Relaxed point defects in Sc4Ti3O12 (P-1)

Each is one defect in a periodic cell, named by the atoms that it adds and removes. Nearby atoms may have rearranged, and its site needn't be the most stable one. Unless it was free, the lattice is the bulk crystal's, which may come from another functional.

One interstitial C atom (CO72Sc24Ti18, charge +3, atomic moments summing to 0.7 μB), loosely relaxed in HSE06:
115
Lattice="-6.7782 5.9592 0.0041 2.0635 2.3212 -11.6603 -10.8442 -5.9591 0.0344" pbc="T T T"
O -9.431 -2.695 -11.193
O -7.4 -1.215 -11.187
O -4.483 3.201 -11.202
O -10.333 3.26 -11.178
O -2.459 4.734 -11.214
O -8.307 4.761 -11.189
Sc -0.493 4.005 -11.066
Sc -6.345 4.088 -11.063
Sc -12.232 4.027 -11.018
Ti -10.408 1.143 -10.663
Ti -4.375 1.198 -10.694
O -0.495 1.585 -10.559
Ti -5.365 7.172 -10.626
O -6.376 1.47 -10.457
O -12.258 1.552 -10.5
O -10.137 -0.479 -9.767
O -5.175 5.463 -9.799
O -4.288 -0.44 -9.727
Sc -8.346 -1.79 -9.494
Sc -9.272 4.226 -9.501
Sc -3.396 4.189 -9.509
O -14.974 1.998 -9.287
O -9.167 2.019 -9.237
O -3.317 2.001 -9.177
O -7.107 3.608 -9.085
O -1.205 3.645 -9.09
O -6.167 -2.322 -9.033
Ti -7.397 1.731 -8.985
Ti -1.3 1.78 -8.678
Ti -13.141 1.754 -8.598
O -13.483 -0.205 -8.191
O -7.569 -0.148 -8.249
O -8.5 5.777 -8.235
O -11.426 1.309 -8.05
O 0.376 1.312 -8.149
Sc -6.178 5.202 -7.951
Sc -5.288 -0.805 -7.932
Sc -11.144 -0.748 -7.927
O -5.756 1.486 -7.765
O -9.344 -1.921 -7.655
O -4.406 4.043 -7.671
O -10.269 4.027 -7.647
Sc -3.866 2.219 -7.004
Sc -9.08 -3.781 -6.881
Sc -10.066 2.149 -6.876
O -1.869 2.125 -6.891
O -13.76 2.064 -6.837
O -7.707 2.062 -6.793
C -6.47 1.548 -6.643
Ti -9.175 5.256 -6.5
Ti -8.245 -0.761 -6.435
Ti -14.147 -0.709 -6.435
O -4.031 0.203 -6.362
O -9.851 0.164 -6.287
O -4.941 6.11 -6.296
O -6.262 -1.375 -6.234
O -12.147 -1.276 -6.205
O -7.223 4.717 -6.238
O -5.831 2.121 -5.59
O -8.364 -2.37 -5.382
O -9.266 3.587 -5.399
O -3.397 3.56 -5.434
O -10.607 -3.803 -5.305
O -11.522 2.132 -5.335
Ti -6.402 -2.971 -5.174
Ti -12.225 -2.886 -5.144
Ti -7.417 3.219 -5.019
O -1.829 0.183 -4.781
Sc -5.571 0.049 -4.694
Sc -11.441 0.118 -4.691
O -7.672 0.139 -4.723
O -13.561 0.18 -4.726
Sc -6.478 6.121 -4.731
O -5.277 -1.761 -3.952
O -6.165 4.199 -3.996
O -11.141 -1.733 -3.938
Sc -9.367 -2.937 -3.667
O -4.158 1.05 -3.654
Sc -10.294 3.02 -3.649
Sc -4.255 3.091 -3.616
O -15.892 0.966 -3.512
O -9.992 0.976 -3.545
O -7.058 -3.469 -3.395
O -7.987 2.541 -3.367
O -2.091 2.527 -3.423
Ti -2.452 0.528 -3.05
Ti -8.313 0.489 -2.987
Ti -14.177 0.555 -2.987
O -8.475 -1.362 -2.56
O -9.408 4.635 -2.585
O -14.327 -1.329 -2.503
O -0.582 0.311 -2.372
O -12.296 0.307 -2.315
O -6.428 0.294 -2.334
Sc -12.173 -1.858 -2.105
Sc -6.307 -1.893 -2.128
Sc -7.198 4.13 -2.101
O -5.42 2.819 -1.861
O -10.394 -3.155 -1.828
O -11.298 2.788 -1.829
O -3.37 0.78 -1.161
O -9.213 0.706 -1.065
O -15.09 0.75 -1.072
Ti -10.196 -4.839 -0.975
Ti -11.107 1.098 -0.962
Ti -5.232 1.15 -1.011
Sc -15.105 -1.705 -0.556
Sc -9.23 -1.75 -0.629
Sc -3.321 -1.732 -0.627
O -13.142 -2.427 -0.398
O -7.242 -2.407 -0.403
O -11.108 -0.958 -0.368
O -5.194 -0.958 -0.39
O -8.156 3.539 -0.443
O -6.151 5.022 -0.416

One interstitial C atom (CO72Sc24Ti18, charge +2), loosely relaxed in HSE06:
115
Lattice="-6.7782 5.9592 0.0041 2.0635 2.3212 -11.6603 -10.8442 -5.9591 0.0344" pbc="T T T"
O -9.432 -2.691 -11.218
O -7.392 -1.226 -11.197
O -4.481 3.218 -11.18
O -10.326 3.267 -11.172
O -2.454 4.743 -11.209
O -8.309 4.778 -11.189
Sc -0.491 4.008 -11.064
Sc -6.347 4.103 -11.055
Sc -12.229 4.024 -11.012
Ti -10.395 1.147 -10.654
Ti -4.379 1.202 -10.678
O -0.485 1.592 -10.554
Ti -5.356 7.183 -10.647
O -6.367 1.491 -10.453
O -12.246 1.552 -10.506
O -10.129 -0.482 -9.775
O -5.181 5.484 -9.803
O -4.289 -0.437 -9.722
Sc -8.334 -1.795 -9.493
Sc -9.27 4.229 -9.498
Sc -3.395 4.198 -9.504
O -14.969 1.997 -9.309
O -9.157 2.025 -9.228
O -3.329 2.014 -9.167
O -7.109 3.642 -9.092
O -1.196 3.652 -9.083
O -6.16 -2.332 -9.033
Ti -7.369 1.753 -8.956
Ti -1.31 1.794 -8.653
Ti -13.131 1.748 -8.594
O -7.545 -0.155 -8.314
O -13.491 -0.203 -8.207
O -8.5 5.791 -8.24
O -11.417 1.296 -8.05
O 0.363 1.34 -8.116
Sc -6.181 5.227 -7.953
Sc -11.084 -0.757 -7.911
Sc -5.321 -0.761 -7.927
O -5.779 1.475 -7.767
O -9.299 -1.899 -7.663
O -10.261 4.032 -7.652
O -4.413 4.07 -7.677
Sc -3.934 2.241 -6.993
Sc -9.078 -3.737 -6.862
Sc -10.034 2.145 -6.886
O -1.91 2.138 -6.881
O -13.77 2.003 -6.833
O -7.743 2.01 -6.791
C -6.522 1.312 -6.602
Ti -9.182 5.248 -6.514
Ti -14.147 -0.669 -6.445
Ti -8.115 -0.648 -6.417
O -4.036 0.202 -6.38
O -6.218 -1.498 -6.253
O -9.829 0.159 -6.281
O -7.228 4.718 -6.253
O -4.948 6.124 -6.288
O -12.148 -1.271 -6.214
O -5.86 2.075 -5.592
O -8.339 -2.36 -5.371
O -9.262 3.582 -5.412
O -3.418 3.593 -5.432
O -10.621 -3.793 -5.303
O -11.502 2.122 -5.333
Ti -13.189 2.936 -5.156
Ti -12.243 -2.879 -5.15
Ti -7.399 3.193 -5.071
Sc -5.577 0.032 -4.797
O -1.839 0.181 -4.791
Sc -11.408 0.117 -4.718
O -7.673 0.079 -4.65
O -13.537 0.221 -4.728
Sc -6.487 6.122 -4.728
O -6.158 4.19 -4.021
O -5.292 -1.768 -3.948
O -11.152 -1.729 -3.935
Sc -9.359 -2.92 -3.674
O -4.178 1.023 -3.664
Sc -10.298 3.023 -3.661
Sc -4.278 3.076 -3.629
O -15.894 0.972 -3.517
O -10.001 0.976 -3.519
O -7.069 -3.471 -3.352
O -7.984 2.536 -3.39
O -2.109 2.523 -3.432
Ti -2.474 0.527 -3.068
Ti -14.177 0.559 -2.983
Ti -8.315 0.501 -2.946
O -9.412 4.634 -2.592
O -8.49 -1.362 -2.527
O -14.333 -1.335 -2.521
O -0.58 0.301 -2.396
O -12.313 0.306 -2.284
O -6.461 0.308 -2.256
Sc -12.178 -1.856 -2.107
Sc -6.311 -1.879 -2.125
Sc -7.205 4.121 -2.132
O -5.42 2.819 -1.862
O -10.403 -3.159 -1.831
O -11.298 2.795 -1.827
O -3.372 0.779 -1.16
O -15.084 0.742 -1.075
Ti -10.196 -4.844 -0.997
O -9.216 0.72 -1.049
Ti -11.108 1.111 -0.963
Ti -5.239 1.152 -0.995
Sc -9.23 -1.758 -0.612
Sc -15.1 -1.7 -0.568
Sc -3.319 -1.718 -0.627
O -8.155 3.543 -0.458
O -13.142 -2.427 -0.404
O -7.237 -2.407 -0.392
O -11.105 -0.961 -0.362
O -5.189 -0.951 -0.369
O -6.148 5.021 -0.439

One interstitial C atom (CO72Sc24Ti18, charge +1, atomic moments summing to 0.8 μB), loosely relaxed in HSE06:
115
Lattice="-6.7782 5.9592 0.0041 2.0635 2.3212 -11.6603 -10.8442 -5.9591 0.0344" pbc="T T T"
O -4.477 3.262 -11.261
O -7.542 -1.018 -11.163
O -2.384 4.616 -11.181
O -8.263 4.779 -11.177
O -10.382 3.39 -11.118
Sc -5.477 -1.717 -11.011
Sc -0.545 3.763 -10.986
Sc -6.367 4.008 -10.994
O -9.502 -2.971 -10.929
Ti -4.501 1.26 -10.661
O -12.159 1.338 -10.598
O -0.77 1.551 -10.468
O -6.372 1.675 -10.488
Ti -10.303 1.26 -10.37
Ti -5.657 7.162 -10.219
O -10.126 -0.513 -9.832
O -4.292 -0.401 -9.77
O -5.161 5.389 -9.738
Sc -8.3 -1.793 -9.476
Sc -3.394 4.195 -9.493
Sc -9.247 4.258 -9.471
O -3.282 2.039 -9.261
O -14.94 1.943 -9.174
O -9.101 2.097 -9.167
O -6.156 -2.314 -9.128
O -1.212 3.627 -8.984
O -7.081 3.679 -9.024
Ti -13.105 1.756 -8.624
Ti -7.2 1.806 -8.552
Ti -1.507 1.774 -8.609
O 0.409 1.302 -8.334
O -13.441 -0.19 -8.229
O -7.566 -0.183 -8.206
O -11.326 1.335 -8.209
O -8.496 5.785 -8.155
Sc -11.129 -0.738 -7.971
O -5.524 1.352 -8.022
Sc -5.27 -0.713 -7.927
Sc -6.164 5.182 -7.915
O -9.358 -1.921 -7.684
O -4.377 4.032 -7.653
O -10.296 4.07 -7.659
Sc -9.018 -3.781 -6.96
O -13.676 2.124 -6.886
Sc -9.939 2.209 -6.937
O -7.84 2.135 -6.83
O -1.996 2.082 -6.833
Sc -4.103 2.196 -6.835
Ti -14.105 -0.743 -6.471
Ti -8.248 -0.731 -6.469
Ti -9.169 5.227 -6.408
O -12.157 -1.265 -6.278
O -9.88 0.175 -6.338
O -4.017 0.165 -6.252
O -4.911 6.14 -6.349
O -6.261 -1.278 -6.235
O -7.153 4.653 -6.217
O -10.578 -3.81 -5.382
O -8.335 -2.359 -5.432
O -11.51 2.174 -5.381
O -9.262 3.596 -5.382
O -3.386 3.652 -5.405
O -5.643 2.19 -5.31
Ti -12.213 -2.899 -5.169
Ti -6.349 -2.891 -5.191
Ti -7.279 3.063 -5.122
Sc -11.395 0.143 -4.809
O -1.767 0.138 -4.76
O -13.514 0.231 -4.803
O -7.668 0.231 -4.803
Sc -6.418 6.102 -4.79
Sc -5.564 0.147 -4.698
O -11.129 -1.693 -4.039
O -5.267 -1.724 -3.963
O -6.178 4.28 -3.917
Sc -9.316 -2.913 -3.7
Sc -10.29 3.029 -3.684
Sc -4.389 3.07 -3.692
O -9.982 0.994 -3.622
O -4.138 1.032 -3.558
O -15.856 0.962 -3.529
O -2.027 2.495 -3.546
O -7.047 -3.448 -3.435
O -7.91 2.514 -3.363
Ti -14.111 0.537 -3.101
Ti -8.306 0.542 -3.078
Ti -2.45 0.48 -3.049
O -14.246 -1.352 -2.577
O -8.41 -1.293 -2.634
O -9.364 4.558 -2.608
O -6.404 0.287 -2.395
O -12.271 0.36 -2.344
Sc -12.166 -1.81 -2.202
O -0.766 0.383 -2.2
Sc -6.334 -1.864 -2.147
Sc -7.199 4.152 -2.096
O -10.334 -2.808 -1.922
O -5.379 2.745 -1.831
O -11.314 2.8 -1.824
O -3.416 0.537 -1.108
O -14.833 0.747 -1.054
O -9.3 0.698 -1.077
C -16.108 0.442 -0.985
Ti -5.248 1.031 -1.045
Ti -10.916 -4.271 -0.871
Ti -11.184 1.142 -0.91
O -5.557 5.147 -0.939
O -12.932 -3.054 -0.741
Sc -14.792 -2.075 -0.613
Sc -3.345 -1.689 -0.638
Sc -9.276 -1.521 -0.613
O -7.354 -2.319 -0.428
O -5.285 -1 -0.406
O -11.279 -0.937 -0.274
O -8.062 3.793 -0.287

One interstitial C atom (CO72Sc24Ti18), loosely relaxed in HSE06:
115
Lattice="-6.7782 5.9592 0.0041 2.0635 2.3212 -11.6603 -10.8442 -5.9591 0.0344" pbc="T T T"
C -14.946 2.121 -11.385
O -9.442 -3.062 -11.326
O -7.436 -1.128 -11.221
O -10.329 3.301 -11.161
O -4.456 3.254 -11.223
O -2.383 4.66 -11.172
O -8.288 4.76 -11.176
Sc -0.465 3.918 -11.052
Sc -5.447 -1.852 -11.005
Sc -6.348 4.033 -11.017
Ti -4.493 1.218 -10.66
Ti -10.326 1.145 -10.595
O -12.185 1.469 -10.536
O -6.37 1.621 -10.503
O -0.69 1.59 -10.468
Ti -5.552 7.127 -10.202
O -10.1 -0.58 -9.819
O -4.273 -0.448 -9.769
O -5.163 5.376 -9.715
Sc -8.25 -1.778 -9.481
Sc -9.258 4.176 -9.475
Sc -3.372 4.166 -9.472
O -9.124 1.973 -9.272
O -3.267 2.02 -9.249
O -6.166 -2.33 -9.066
O -1.196 3.648 -9.026
O -7.113 3.661 -9.033
O -15.073 2.081 -8.932
Ti -7.249 1.785 -8.6
Ti -1.462 1.777 -8.629
Ti -13.123 1.757 -8.542
O 0.37 1.268 -8.257
O -13.509 -0.178 -8.208
O -7.569 -0.208 -8.222
O -8.528 5.77 -8.161
O -11.404 1.304 -8.074
O -5.554 1.348 -8.05
Sc -11.133 -0.749 -7.936
Sc -5.286 -0.712 -7.934
Sc -6.197 5.176 -7.875
O -10.303 4.025 -7.664
O -9.376 -1.882 -7.649
O -4.409 4.035 -7.637
Sc -9.057 -3.775 -6.935
O -7.886 2.114 -6.856
O -1.997 2.131 -6.852
Sc -9.987 2.181 -6.886
Sc -4.114 2.188 -6.872
O -13.694 2.091 -6.799
Ti -8.274 -0.731 -6.457
Ti -14.161 -0.718 -6.41
Ti -9.198 5.215 -6.432
O -9.899 0.165 -6.273
O -4.049 0.155 -6.292
O -4.952 6.136 -6.274
O -12.18 -1.265 -6.237
O -6.286 -1.279 -6.229
O -7.2 4.662 -6.189
O -8.372 -2.347 -5.416
O -9.291 3.59 -5.38
O -3.418 3.632 -5.388
O -10.636 -3.811 -5.311
O -11.526 2.165 -5.317
O -5.669 2.174 -5.34
Ti -6.376 -2.891 -5.162
Ti -7.299 3.042 -5.164
Ti -1.425 3.069 -5.186
O -7.678 0.208 -4.763
O -1.867 0.183 -4.793
Sc -11.468 0.14 -4.728
Sc -5.572 0.145 -4.713
O -13.583 0.198 -4.737
Sc -6.535 6.122 -4.631
O -11.167 -1.71 -3.981
O -5.267 -1.71 -3.949
O -6.207 4.236 -3.934
Sc -9.38 -2.884 -3.699
Sc -10.296 3.025 -3.669
Sc -4.416 3.066 -3.668
O -10.016 0.973 -3.564
O -7.06 -3.435 -3.454
O -4.179 1.029 -3.548
O -2.121 2.537 -3.461
O -7.975 2.493 -3.407
O -15.957 1.006 -3.326
Ti -14.121 0.538 -2.958
Ti -8.323 0.525 -3.04
Ti -2.444 0.537 -3.028
O -8.466 -1.326 -2.588
O -9.394 4.591 -2.563
O -14.358 -1.316 -2.495
O -0.65 0.41 -2.505
O -12.291 0.314 -2.356
O -6.449 0.29 -2.336
Sc -7.33 4.089 -2.172
Sc -12.176 -1.875 -2.127
Sc -6.32 -1.865 -2.135
O -10.371 -3.017 -1.874
O -11.32 2.79 -1.823
O -5.422 2.757 -1.811
Ti -9.892 -4.759 -1.231
O -14.786 1.038 -1.165
O -9.235 0.741 -1.077
O -3.333 0.695 -1.125
Ti -5.233 1.067 -1.02
O -5.973 5.17 -1.001
Ti -11.12 1.136 -0.934
Sc -3.324 -1.693 -0.579
Sc -9.239 -1.632 -0.601
O -13.103 -2.565 -0.459
Sc -15.023 -1.886 -0.537
O -7.273 -2.333 -0.399
O -5.229 -0.952 -0.411
O -11.162 -0.923 -0.389
O -8.098 3.658 -0.315

One interstitial S atom (O72SSc24Ti18, charge -2), loosely relaxed in r2SCAN:
115
Lattice="-6.7782 5.9592 0.0041 2.0635 2.3212 -11.6603 -10.8442 -5.9591 0.0344" pbc="T T T"
O -10.198 3.112 -11.454
O -9.457 -2.648 -11.257
O -4.411 3.393 -11.257
O -7.241 -1.592 -11.228
O -2.386 4.83 -11.191
O -8.277 4.937 -11.125
Ti -9.998 1.062 -10.964
Sc -12.09 3.804 -10.965
Sc -0.517 3.986 -10.973
Sc -6.344 4.148 -11.019
Ti -4.385 1.189 -10.664
O -6.187 1.712 -10.661
Ti -5.356 7.286 -10.599
O -0.513 1.714 -10.514
O -8.232 0.469 -10.418
O -12.275 1.612 -10.443
O -10.359 -0.552 -9.773
O -4.232 -0.506 -9.77
O -5.186 5.546 -9.769
Sc -8.429 -1.518 -9.534
Sc -3.406 4.242 -9.521
Sc -9.199 4.443 -9.454
O -3.227 2.005 -9.361
O -15.045 2.122 -9.236
O -7.083 3.619 -9.084
O -6.082 -2.272 -8.961
Ti -7.214 1.638 -8.974
S -9.53 2.087 -8.974
O -1.305 3.7 -8.977
Ti -13.119 1.834 -8.668
Ti -1.392 1.848 -8.611
O -13.566 -0.145 -8.207
O -8.471 5.839 -8.168
O -7.542 -0.17 -8.104
O -5.559 1.362 -8.145
O 0.319 1.383 -8.116
Sc -6.229 5.25 -7.953
Sc -5.299 -0.685 -7.878
Sc -11.213 -0.643 -7.897
O -9.412 -1.807 -7.657
O -11.641 1.357 -7.724
O -4.463 4.041 -7.707
O -10.311 4.182 -7.503
Sc -9.111 -3.679 -6.918
Sc -4.216 2.22 -6.86
O -2.081 2.1 -6.849
O -13.852 2.19 -6.775
O -7.976 2.026 -6.656
Sc -10.094 2.27 -6.646
Ti -3.359 5.256 -6.493
Ti -2.443 -0.656 -6.398
Ti -8.314 -0.608 -6.38
O -7.238 4.65 -6.252
O -5.008 6.142 -6.335
O -12.215 -1.296 -6.224
O -6.305 -1.25 -6.168
O -9.982 0.199 -6.155
O -4.093 0.251 -6.206
O -10.652 -3.798 -5.358
O -3.463 3.63 -5.403
O -8.464 -2.256 -5.347
O -5.688 2.176 -5.306
O -9.351 3.714 -5.267
Ti -6.505 -2.884 -5.185
O -11.605 2.186 -5.167
Ti -7.398 3.008 -5.218
Ti -1.452 3.032 -5.236
O -13.66 0.214 -4.814
Sc -6.512 6.083 -4.76
Sc -11.556 0.152 -4.661
O -7.739 0.2 -4.673
O -1.83 0.234 -4.745
Sc -5.634 0.159 -4.643
O -11.139 -1.723 -3.984
O -5.335 -1.678 -3.885
O -6.192 4.28 -3.936
Sc -4.48 3.067 -3.708
Sc -9.391 -2.906 -3.643
Sc -10.364 3.082 -3.602
O -15.999 0.977 -3.477
O -4.206 1.019 -3.46
O -2.085 2.485 -3.469
O -7.177 -3.441 -3.406
O -8.024 2.51 -3.395
O -10.146 0.985 -3.339
Ti -14.25 0.523 -3.012
Ti -2.46 0.557 -2.973
Ti -8.333 0.558 -2.898
O -14.354 -1.388 -2.61
O -9.442 4.637 -2.56
O -8.512 -1.329 -2.474
O -12.391 0.329 -2.542
Sc -12.229 -1.87 -2.268
O -0.632 0.27 -2.316
O -6.481 0.351 -2.327
Sc -7.258 4.094 -2.157
Sc -6.386 -1.862 -2.11
O -10.384 -3.246 -1.803
O -11.378 2.846 -1.807
O -5.467 2.858 -1.833
Ti -11.027 1.078 -1.262
O -14.955 0.591 -1.143
O -3.323 0.773 -1.09
O -9.109 0.992 -1.109
Ti -10.136 -4.948 -1.001
Ti -5.227 1.183 -1.024
O -10.963 -0.908 -0.914
Sc -15.038 -1.647 -0.564
Sc -3.334 -1.628 -0.575
O -13.06 -2.409 -0.488
Sc -9.205 -1.981 -0.495
O -5.257 -0.905 -0.456
O -7.219 -2.558 -0.4
O -8.161 3.657 -0.407
O -6.094 5.035 -0.372

One interstitial S atom (O72SSc24Ti18), loosely relaxed in r2SCAN:
115
Lattice="-6.7782 5.9592 0.0041 2.0635 2.3212 -11.6603 -10.8442 -5.9591 0.0344" pbc="T T T"
O -9.437 -2.703 -11.213
O -7.4 -1.235 -11.204
O -10.339 3.268 -11.219
O -4.464 3.251 -11.208
O -8.33 4.777 -11.202
O -2.436 4.761 -11.202
Sc -12.232 3.997 -11.01
Sc -0.491 4.01 -11.044
Sc -6.336 4.085 -11.039
Ti -4.429 1.17 -10.653
Ti -10.345 1.185 -10.625
O -6.368 1.54 -10.566
Ti -5.379 7.168 -10.621
O -12.24 1.588 -10.533
O -0.502 1.578 -10.542
O -10.15 -0.506 -9.784
O -4.254 -0.507 -9.773
O -5.137 5.475 -9.794
Sc -8.358 -1.798 -9.529
Sc -9.24 4.164 -9.49
Sc -3.377 4.162 -9.516
O -9.095 1.997 -9.356
O -14.985 1.99 -9.272
O -3.236 1.973 -9.313
O -1.228 3.627 -9.073
O -7.046 3.669 -9.149
O -6.187 -2.306 -9.046
Ti -7.203 1.727 -8.831
Ti -13.111 1.773 -8.616
Ti -1.391 1.753 -8.635
O -7.638 -0.186 -8.312
O -13.438 -0.205 -8.227
O -8.508 5.735 -8.239
O -5.54 1.323 -8.101
O 0.342 1.287 -8.135
O -11.366 1.353 -8.126
Sc -11.217 -0.729 -7.964
Sc -6.199 5.201 -7.966
Sc -5.292 -0.738 -7.94
O -9.406 -2.009 -7.732
O -4.404 4.036 -7.684
O -10.293 4.014 -7.641
O -7.79 2.427 -7.088
Sc -9.064 -3.857 -6.923
O -13.718 2.054 -6.862
O -2.027 2.068 -6.872
Sc -9.972 2.152 -6.869
Sc -4.129 2.194 -6.89
Ti -8.356 -0.917 -6.549
Ti -9.182 5.248 -6.457
Ti -14.132 -0.725 -6.438
O -6.34 -1.353 -6.268
O -10.059 -0.007 -6.348
O -4.078 0.153 -6.283
O -4.928 6.106 -6.275
O -12.194 -1.33 -6.24
O -7.18 4.812 -6.204
S -7.78 1.165 -5.83
O -10.643 -3.793 -5.353
O -8.389 -2.499 -5.42
O -3.377 3.643 -5.388
O -9.229 3.662 -5.363
O -11.493 2.158 -5.347
O -5.515 2.321 -5.28
Ti -6.389 -2.937 -5.167
Ti -1.441 3.04 -5.192
Ti -7.21 3.234 -5.071
O -13.542 0.245 -4.757
Sc -5.608 0.157 -4.762
O -1.853 0.253 -4.766
Sc -11.441 0.116 -4.741
Sc -6.507 6.173 -4.701
O -7.778 -0.124 -4.539
O -5.277 -1.702 -3.987
O -11.17 -1.726 -3.944
O -6.161 4.324 -3.89
Sc -9.373 -2.89 -3.663
Sc -10.271 3.046 -3.689
Sc -4.353 3.037 -3.665
O -15.909 1.026 -3.494
O -10.032 0.986 -3.529
O -4.206 0.954 -3.508
O -7.059 -3.425 -3.386
O -2.134 2.513 -3.401
O -7.937 2.502 -3.319
Ti -2.465 0.54 -3.012
Ti -14.176 0.558 -2.994
Ti -8.363 0.576 -2.812
O -14.343 -1.317 -2.559
O -9.383 4.617 -2.579
O -8.526 -1.362 -2.479
O -0.583 0.321 -2.359
O -12.336 0.335 -2.31
O -6.477 0.314 -2.266
Sc -12.195 -1.853 -2.111
Sc -6.328 -1.855 -2.136
Sc -7.216 4.111 -2.097
O -11.314 2.817 -1.857
O -10.436 -3.166 -1.833
O -5.421 2.816 -1.845
O -15.072 0.727 -1.088
O -3.332 0.729 -1.099
O -9.206 0.767 -1.066
Ti -10.195 -4.861 -1.004
Ti -11.139 1.139 -0.977
Ti -5.227 1.131 -1.001
Sc -9.236 -1.779 -0.595
Sc -15.081 -1.693 -0.587
Sc -3.339 -1.694 -0.618
O -7.24 -2.469 -0.426
O -13.139 -2.448 -0.426
O -5.229 -0.958 -0.407
O -11.107 -0.945 -0.416
O -8.171 3.542 -0.423
O -6.138 5.012 -0.414

One interstitial S atom (O72SSc24Ti18, charge +2), loosely relaxed in r2SCAN:
115
Lattice="-6.7782 5.9592 0.0041 2.0635 2.3212 -11.6603 -10.8442 -5.9591 0.0344" pbc="T T T"
O -7.674 -0.92 -11.195
O -4.489 3.251 -11.242
O -2.38 4.568 -11.163
O -8.276 4.776 -11.172
O -10.362 3.365 -11.072
O -9.517 -2.939 -10.971
Sc -6.375 4.009 -10.989
Sc -5.416 -1.728 -10.949
Sc -0.594 3.673 -10.899
O -12.138 1.309 -10.653
Ti -4.519 1.254 -10.634
O -0.762 1.545 -10.452
O -6.408 1.674 -10.481
Ti -10.298 1.261 -10.353
Ti -5.627 7.135 -10.206
O -10.161 -0.531 -9.837
O -4.258 -0.41 -9.744
O -5.15 5.383 -9.728
Sc -8.302 -1.772 -9.489
Sc -3.4 4.175 -9.461
Sc -9.225 4.247 -9.444
O -14.954 1.95 -9.191
O -3.278 2.028 -9.242
O -6.15 -2.297 -9.086
O -9.087 2.09 -9.141
O -7.078 3.687 -9.012
O -1.229 3.61 -8.933
Ti -1.519 1.735 -8.578
Ti -13.11 1.763 -8.617
Ti -7.199 1.797 -8.555
O 0.416 1.293 -8.331
O -13.44 -0.185 -8.237
O -7.571 -0.178 -8.22
O -11.319 1.354 -8.244
O -8.483 5.775 -8.14
Sc -11.137 -0.729 -7.965
O -5.502 1.348 -8.035
Sc -5.255 -0.714 -7.903
Sc -6.169 5.176 -7.89
O -9.366 -1.917 -7.694
O -4.388 4.027 -7.636
O -10.288 4.067 -7.634
Sc -9.036 -3.777 -6.959
O -13.688 2.107 -6.886
Sc -9.931 2.204 -6.926
O -2.008 2.048 -6.793
O -7.832 2.112 -6.802
Sc -4.113 2.19 -6.81
Ti -14.107 -0.725 -6.458
Ti -8.257 -0.722 -6.476
Ti -9.17 5.225 -6.381
O -12.164 -1.271 -6.271
O -9.903 0.174 -6.338
O -4.93 6.145 -6.336
O -6.275 -1.277 -6.23
O -4.029 0.156 -6.221
O -7.159 4.642 -6.2
O -10.582 -3.801 -5.376
O -8.345 -2.36 -5.436
O -11.511 2.181 -5.391
O -9.258 3.59 -5.354
O -3.392 3.663 -5.381
O -5.632 2.177 -5.288
Ti -6.361 -2.895 -5.188
Ti -1.385 3.059 -5.198
Ti -7.285 3.045 -5.107
O -13.536 0.249 -4.812
Sc -11.417 0.161 -4.806
O -7.687 0.228 -4.795
Sc -6.421 6.099 -4.781
Sc -5.584 0.132 -4.688
O -1.763 0.154 -4.733
O -11.133 -1.675 -4.02
O -5.278 -1.736 -3.951
O -6.171 4.277 -3.895
Sc -9.318 -2.919 -3.719
Sc -10.303 3.03 -3.673
Sc -4.391 3.062 -3.684
O -10 1 -3.616
O -15.9 0.96 -3.489
O -4.142 1.003 -3.536
O -2.055 2.511 -3.513
O -7.078 -3.445 -3.428
O -7.907 2.493 -3.327
Ti -8.321 0.539 -3.06
Ti -14.145 0.564 -3.084
Ti -2.464 0.487 -3.026
O -8.45 -1.314 -2.611
O -9.333 4.561 -2.601
O -14.262 -1.347 -2.504
O -6.414 0.253 -2.391
O -12.273 0.379 -2.378
Sc -12.185 -1.735 -2.241
O -0.714 0.423 -2.155
Sc -6.353 -1.885 -2.125
Sc -7.179 4.101 -2.08
O -10.389 -2.877 -1.951
O -5.381 2.707 -1.832
O -11.329 2.81 -1.815
O -3.405 0.512 -1.093
O -9.302 0.702 -1.075
O -14.741 0.907 -1.123
Ti -5.263 0.979 -1.031
Ti -11.175 -4.145 -0.922
Ti -11.181 1.143 -0.904
O -12.849 -3.168 -0.75
O -5.617 4.964 -0.727
Sc -14.782 -2.168 -0.604
Sc -3.345 -1.701 -0.636
Sc -9.29 -1.515 -0.607
O -7.366 -2.324 -0.388
O -5.288 -1.011 -0.382
S -16.076 0.477 -0.384
O -11.32 -0.945 -0.326
O -8.079 3.755 -0.276
